Relaxed surfaces of TcS2ReSe2 (P-1)

Miller indices refer to the conventional cell with roughly a = 6.5 Å, b = 6.6 Å, c = 13.3 Å, alpha = 70.8°, beta = 76.4°, gamma = 61.2°. A slab's termination, or an adsorbate's site, needn't be the most stable one. Unless it was free, the lattice is the bulk crystal's, which may come from another functional.

A (001) slab (4 Re, 8 S, 8 Se and 4 Tc atoms), relaxed in r2SCAN+rVV10 with the first 8 atoms held:
24
Lattice="6.4996 0 0 3.1949 5.7828 0 0 0 24.3792" pbc="T T F"
Se 2.457 1.043 10.436
Se 5.561 1.229 10.608
Se 7.277 3.875 10.85
Se 3.924 4.145 11.056
S 0.788 0.664 13.738
S 3.939 0.887 13.908
S 5.647 3.596 14.116
S 2.26 3.745 14.281
Se 8.912 4.824 7.26
Se 5.561 5.1 7.469
Se 4.083 1.966 7.704
Se 7.185 2.15 7.878
Re 7.436 5.544 9.099
Re 3.761 5.694 9.141
Re 2.577 3.282 9.175
Re 5.403 3.432 9.217
Tc 5.803 1.385 15.384
Tc 2.148 1.532 15.418
Tc 4.138 4.859 15.44
Tc 6.983 5.004 15.472
S 4.027 2.645 16.58
S 7.139 2.793 16.746
S 8.847 5.507 16.949
S 5.499 5.733 17.119

A (012) slab (12 Re, 24 S, 24 Se and 12 Tc atoms), relaxed in r2SCAN+rVV10:
72
Lattice="6.4996 0 0 -3.253 15.0782 0 0 0 29.9465" pbc="T T F"
Se 0.77 11.425 7.125
Se 3.956 11.601 7.396
S -0.847 4.272 7.498
S 2.329 4.254 7.756
Re -0.643 11.645 9.037
Re 2.146 11.699 9.111
Tc 4.208 4.302 9.249
Tc 0.548 4.358 9.338
Se -0.852 14.031 9.288
S 4.036 6.524 9.636
Se 2.321 13.995 9.632
S 0.694 6.488 9.915
Se 4.018 10.554 10.377
S 2.399 3.323 10.531
S 5.582 3.3 10.831
Se 0.716 10.536 10.765
Re -2.314 12.934 10.949
Tc 2.547 5.542 11.148
Re 0.503 12.982 11.084
Tc -1.106 5.576 11.292
Se 0.776 0.251 12.029
S 2.402 7.794 12.216
Se 3.883 0.217 12.276
S -1 7.747 12.439
Se 2.394 12.565 12.75
S 0.773 5.184 12.813
S 3.884 5.127 13.042
Se -0.991 12.516 13.004
Tc 0.882 7.351 13.978
Re 2.52 14.874 13.962
Tc 3.733 7.399 14.128
Re -1.156 14.924 14.102
Se 5.606 2.244 14.213
S 0.737 9.645 14.323
Se 2.258 2.224 14.554
S 3.878 9.625 14.613
S -0.903 6.428 15.334
Se 0.717 13.829 15.392
S 2.238 6.408 15.624
Se -2.63 13.809 15.733
Re 4.131 1.129 15.844
Tc -0.758 8.654 15.819
Re 0.455 1.179 15.985
Tc 2.093 8.702 15.969
Se 3.966 3.537 16.942
S -0.909 10.927 16.905
S 2.202 10.87 17.134
Se 0.582 3.488 17.197
S 3.976 8.306 17.508
Se 2.346 0.758 17.671
S 0.573 8.259 17.73
Se 5.452 0.724 17.917
Tc 4.081 10.478 18.654
Tc 0.428 10.512 18.799
Re 2.472 3.071 18.863
Re 5.29 3.119 18.998
S -2.607 12.753 19.115
Se 2.259 5.518 19.181
S 0.577 12.73 19.416
Se -1.042 5.499 19.569
S 2.281 9.565 20.032
Se 0.654 2.058 20.314
S -1.061 9.53 20.31
Tc 2.427 11.695 20.608
Se 3.827 2.022 20.658
Tc -1.233 11.751 20.697
Re 0.829 4.355 20.836
Re 3.618 4.409 20.91
S 0.646 11.799 22.19
S 3.823 11.781 22.448
Se 5.518 4.452 22.551
Se 2.205 4.628 22.821

A (01-1) slab (12 Re, 24 S, 24 Se and 12 Tc atoms), relaxed in r2SCAN+rVV10 with the first 36 atoms held:
72
Lattice="6.4996 0 0 0.1615 15.4224 0 0 0 29.1195" pbc="T T F"
Re 1.096 7.144 11.863
Re 3.922 7.023 11.961
S 2.517 12.575 12.045
S 5.865 12.843 11.962
S 5.616 0.612 12.087
S 2.504 0.833 12.062
Se 5.813 5.312 12.128
Se 2.417 5.063 12.179
Tc 1.157 14.446 12.319
Se 2.575 9.055 12.355
Tc 4.002 14.335 12.419
Se 5.722 8.73 12.455
Se 4.134 3.326 14.19
Tc 6.016 13.144 14.226
Se 0.781 3.002 14.29
Tc 2.361 13.033 14.326
Se 4.043 6.745 14.517
Se 0.939 6.993 14.466
S 0.853 11.223 14.583
S 4.24 11.444 14.558
S 1.001 14.904 14.6
Re 5.933 5.034 14.684
S 4.153 14.636 14.683
Re 2.26 4.912 14.782
Re 4.291 3.778 16.565
Re 0.618 3.657 16.663
S 5.712 9.209 16.747
S 2.56 9.477 16.664
Se 2.509 1.946 16.83
S 2.473 12.669 16.79
S 5.86 12.89 16.765
Se 5.612 1.697 16.881
Tc 4.352 11.08 17.021
Se 5.77 5.689 17.057
Tc 0.697 10.969 17.121
Se 2.417 5.364 17.157
S 5.767 4.055 7.214
S 2.51 0.864 7.301
S 2.447 3.809 7.284
S 5.699 0.561 7.384
Tc 4.323 2.394 7.792
Tc 0.658 2.333 7.875
Se 4.187 10.308 9.301
Se 0.927 6.902 9.425
Se 4.136 6.521 9.542
Se 0.877 10.08 9.492
Tc 2.659 1.033 9.599
Tc 5.508 0.904 9.677
S 4.155 14.529 9.884
S 1.049 14.757 9.863
S 4.153 2.785 10.006
Re 2.773 8.52 10.027
S 0.805 2.517 10.067
Re 5.559 8.473 10.113
Tc 2.704 9.698 18.856
Se 4.142 14.962 18.929
Se 0.973 15.291 18.859
Tc 5.538 9.64 18.951
Se 4.124 3.535 19.22
Se 0.739 3.283 19.256
S 4.158 11.484 19.303
Re 2.628 1.561 19.388
S 0.855 11.186 19.406
Re 5.448 1.445 19.48
S 0.915 8.238 19.486
S 4.095 7.988 19.551
Re 0.991 0.06 21.199
Re 3.774 0.009 21.275
Se 2.413 1.993 21.813
Se 5.829 13.857 21.771
Se 5.618 1.604 21.924
Se 2.521 13.624 21.954

A (11-2) slab (12 Re, 24 S, 24 Se and 12 Tc atoms), relaxed in r2SCAN+rVV10:
72
Lattice="6.6604 0 0 1.4242 20.0156 0 0 0 27.2121" pbc="T T F"
Se 6.624 10.348 7.474
Se 3.264 10.755 7.623
S 2.414 0.767 7.776
S 5.786 0.768 8.114
Se 5.071 13.648 8.76
Se 1.674 13.624 9.042
S 1.036 3.602 9.218
Re 1.387 11.293 9.154
Re 5.189 11.276 9.173
Tc 3.855 1.241 9.469
Tc 1.002 1.365 9.487
S 4.321 3.422 9.48
Se 3.318 10.711 10.734
Re 6.492 13.076 10.704
Re 3.661 13.176 10.763
Se 3.214 15.756 10.761
S 5.838 1.005 10.974
Tc 2.472 3.116 10.99
S 5.851 5.685 10.991
Tc 6.31 3.331 11.093
Se 6.63 10.597 11.059
Se 6.522 15.611 11.103
S 2.45 0.796 11.242
S 2.517 5.534 11.308
Se 1.724 13.197 12.422
Se 1.889 18.174 12.448
S 4.48 7.999 12.531
S 4.353 3.294 12.582
Tc 0.545 5.47 12.821
S 1.106 7.756 12.827
Se 5.066 12.983 12.755
Re 4.538 15.477 12.751
Se 5.181 17.876 12.796
S 1.035 3.111 12.905
Tc 4.39 5.714 12.927
Re 1.779 15.745 12.857
Tc 5.917 7.48 14.285
S 2.611 10.084 14.308
S 2.54 5.438 14.385
Tc 3.102 7.725 14.391
Se 6.55 15.334 14.416
Re 3.291 17.465 14.355
Se 5.24 0.211 14.457
Re 7.193 17.733 14.462
S 5.954 9.9 14.63
S 5.826 5.196 14.681
Se 3.182 15.036 14.764
Se 3.346 20.013 14.791
S 1.129 7.661 15.905
S 1.197 12.398 15.97
Tc 3.997 9.864 16.119
Se 5.209 17.599 16.109
Se 3.676 2.598 16.153
S 4.456 7.51 16.221
Tc 1.174 10.078 16.222
S 4.469 12.19 16.238
Re 6.646 0.018 16.449
Re 3.814 0.118 16.508
Se 0.328 2.483 16.478
Se 1.857 17.454 16.451
S 5.985 9.772 17.732
Tc 2.644 11.83 17.725
Tc 6.452 11.953 17.743
Re 5.118 1.918 18.039
S 2.61 9.592 17.994
Re 2.259 1.902 18.058
Se 3.397 19.586 18.17
Se 6.66 19.562 18.452
S 4.521 12.427 19.099
S 1.232 12.427 19.436
Se 0.382 2.439 19.589
Se 3.683 2.846 19.738
